Relaxed structures from a DFT study of the 180° domain wall on (10-10) in wurtzite Al0.333Ga0.667N

They can include metastable forms and reference structures, such as a clean host or a free molecule. Learned potentials proposed many of the starting structures, and made any amorphous part.

The alloy with the wall at one place (Al36Ga72N108), relaxed in r2SCAN+rVV10:
216
Lattice="10.2291 0 0 0 9.4523 0 -0.0255 1.576 24.6431" pbc="T T T"
N 2.839 2.28 0.924
N 2.827 8.569 0.907
Al 4.746 8.583 0.941
N 7.885 8.576 0.914
Al 4.76 2.275 0.951
N 7.894 2.308 0.987
Ga 9.869 2.29 1.005
N 2.805 5.432 0.95
Ga 4.784 5.421 0.97
N 7.944 5.393 0.99
Al 9.858 5.426 0.993
Ga 9.863 8.565 0.982
Ga 2.205 0.696 1.816
N 5.321 0.697 1.798
Ga 7.269 0.699 1.826
Ga 2.176 3.848 1.818
N 5.418 3.81 1.815
Al 7.308 3.855 1.845
Ga 2.172 7.011 1.827
N 5.363 7.045 1.82
Ga 7.306 6.998 1.847
N 0.271 0.694 1.855
N 0.235 3.893 1.887
N 0.222 6.968 1.886
N 7.939 3.89 3.639
N 2.778 0.661 3.683
Ga 4.726 0.692 3.658
N 7.92 0.696 3.662
Ga 9.861 0.688 3.686
N 2.818 3.859 3.653
Ga 4.758 3.859 3.653
Al 9.839 3.873 3.673
N 2.786 7.033 3.681
Ga 4.735 7.001 3.662
N 7.966 6.969 3.69
Al 9.86 6.994 3.688
N 0.226 2.32 4.548
Ga 2.177 2.279 4.57
N 5.366 2.272 4.565
Ga 7.311 2.295 4.57
N 0.199 5.424 4.583
Ga 2.159 5.428 4.574
N 5.436 5.434 4.563
Al 7.34 5.421 4.577
N 0.265 8.533 4.598
Al 2.166 8.571 4.571
N 5.379 8.573 4.575
Ga 7.317 8.562 4.585
N 2.788 8.573 6.346
N 2.789 2.314 6.416
Ga 4.741 2.287 6.396
N 7.916 2.318 6.418
Ga 9.859 2.29 6.396
N 2.804 5.392 6.407
Ga 4.755 5.425 6.386
N 7.952 5.385 6.377
Al 9.855 5.426 6.389
Ga 4.733 8.568 6.396
N 7.979 8.574 6.413
Al 9.871 8.562 6.388
N 0.232 0.664 7.279
Ga 2.18 0.698 7.299
N 5.366 0.698 7.298
Ga 7.31 0.707 7.313
N 0.285 3.895 7.286
Al 2.181 3.858 7.301
N 5.432 3.858 7.295
Al 7.319 3.863 7.31
N 0.221 6.995 7.27
Ga 2.181 6.998 7.306
N 5.359 6.998 7.345
Ga 7.313 6.984 7.311
N 2.795 0.662 9.139
Ga 4.746 0.694 9.128
Ga 9.861 0.688 9.13
N 2.817 3.852 9.072
Ga 4.769 3.863 9.117
N 7.878 3.858 9.124
Ga 9.842 3.862 9.113
N 2.849 7.042 9.136
Al 4.753 6.996 9.131
Ga 9.864 7.006 9.129
N 7.917 0.737 9.159
N 7.92 6.961 9.161
N 0.249 2.284 10.037
Ga 2.193 2.28 10.021
N 5.419 2.276 10.021
Al 7.312 2.292 10.04
N 0.273 5.423 10.04
Ga 2.214 5.43 10.026
Al 7.291 5.414 10.038
N 5.387 5.466 10.047
N 5.366 8.539 10.01
Al 2.194 8.571 10.032
N 0.293 8.574 10.08
Ga 7.307 8.577 10.051
Al 4.778 5.423 11.839
N 7.9 5.383 11.827
N 2.805 8.581 11.813
Ga 4.753 8.574 11.848
N 2.829 2.277 11.851
Ga 4.782 2.282 11.851
N 7.881 2.285 11.852
Ga 9.84 2.274 11.869
N 2.879 5.419 11.851
Ga 9.848 5.425 11.861
N 7.973 8.609 11.885
Al 9.871 8.581 11.86
N 5.422 3.892 12.73
N 0.242 7.031 12.746
Ga 2.19 6.997 12.746
N 5.365 6.968 12.734
Ga 2.169 10.15 12.749
N 5.443 10.145 12.746
Al 7.316 3.849 12.765
N 0.239 3.852 12.814
Ga 2.188 3.857 12.761
Ga 7.31 6.994 12.754
N 0.22 10.121 12.788
Al 7.336 10.164 12.757
N 2.849 3.849 14.588
Al 9.841 3.845 14.6
Ga 4.781 3.855 14.568
N 7.942 3.854 14.572
N 2.823 6.998 14.585
Ga 4.761 6.99 14.58
N 7.928 6.956 14.604
Ga 9.866 7 14.6
N 2.838 10.16 14.572
Ga 4.772 10.161 14.57
N 7.963 10.199 14.555
Al 9.855 10.163 14.59
N 0.214 2.278 15.436
N 5.437 2.28 15.438
Ga 7.34 8.589 15.439
Ga 2.205 2.277 15.469
Al 7.345 2.288 15.453
N 0.238 5.383 15.46
Ga 2.217 5.418 15.485
N 5.423 5.422 15.457
Al 7.329 5.403 15.47
N 0.235 8.62 15.456
Ga 2.223 8.585 15.475
N 5.367 8.578 15.451
N 7.434 2.31 17.346
Ga 0.308 2.284 17.383
N 2.297 2.278 17.413
Ga 5.442 2.283 17.376
Ga 0.315 5.413 17.399
N 2.306 5.42 17.434
Ga 5.435 5.416 17.394
N 7.428 5.386 17.36
Ga 0.327 8.583 17.39
N 2.314 8.582 17.422
Ga 5.413 8.581 17.385
N 7.39 8.583 17.375
Al 7.998 3.846 18.25
Ga 8.005 6.995 18.248
Al 2.9 3.841 18.258
N 4.789 3.842 18.303
N 9.881 3.847 18.282
Al 2.89 7.003 18.261
N 4.776 6.996 18.262
N 9.939 7.003 18.268
Al 2.886 10.162 18.264
N 4.774 10.167 18.262
Ga 8.007 10.164 18.257
N 9.941 10.157 18.282
N 7.342 3.841 20.031
Ga 0.358 3.844 20.093
N 2.305 3.804 20.059
Al 5.443 3.835 20.085
Ga 0.354 7.011 20.099
N 2.305 7.041 20.072
Ga 5.451 7.006 20.092
N 7.396 7.042 20.099
N 7.384 10.119 20.101
Ga 0.364 10.153 20.109
N 2.325 10.162 20.088
Ga 5.438 10.166 20.098
Al 2.914 2.273 20.988
N 4.818 2.316 21.021
Ga 7.995 2.276 20.99
N 9.942 2.278 21.012
Ga 2.909 5.417 20.966
N 4.853 5.386 20.963
Ga 8.006 5.419 20.963
N 9.954 5.425 21.002
Al 2.895 8.592 20.974
N 4.78 8.581 20.994
Al 8.01 8.582 20.987
N 9.902 8.578 21
N 7.324 2.24 22.827
Ga 0.369 2.276 22.842
N 2.321 2.276 22.802
Al 5.433 2.278 22.825
Ga 0.351 5.426 22.845
N 2.293 5.381 22.816
Ga 5.448 5.405 22.817
N 7.382 5.424 22.8
Ga 0.343 8.582 22.832
N 2.29 8.628 22.77
Ga 5.462 8.6 22.818
N 7.41 8.615 22.785
Al 2.909 3.835 23.681
N 4.825 3.814 23.708
Ga 7.97 3.833 23.692
N 9.948 3.846 23.718
Ga 2.872 7.014 23.657
N 4.848 7.005 23.68
Ga 7.992 7.012 23.689
Al 2.904 10.162 23.666
N 4.819 10.19 23.699
Al 7.988 10.159 23.678
N 9.902 10.159 23.689
N 9.985 7.007 23.761
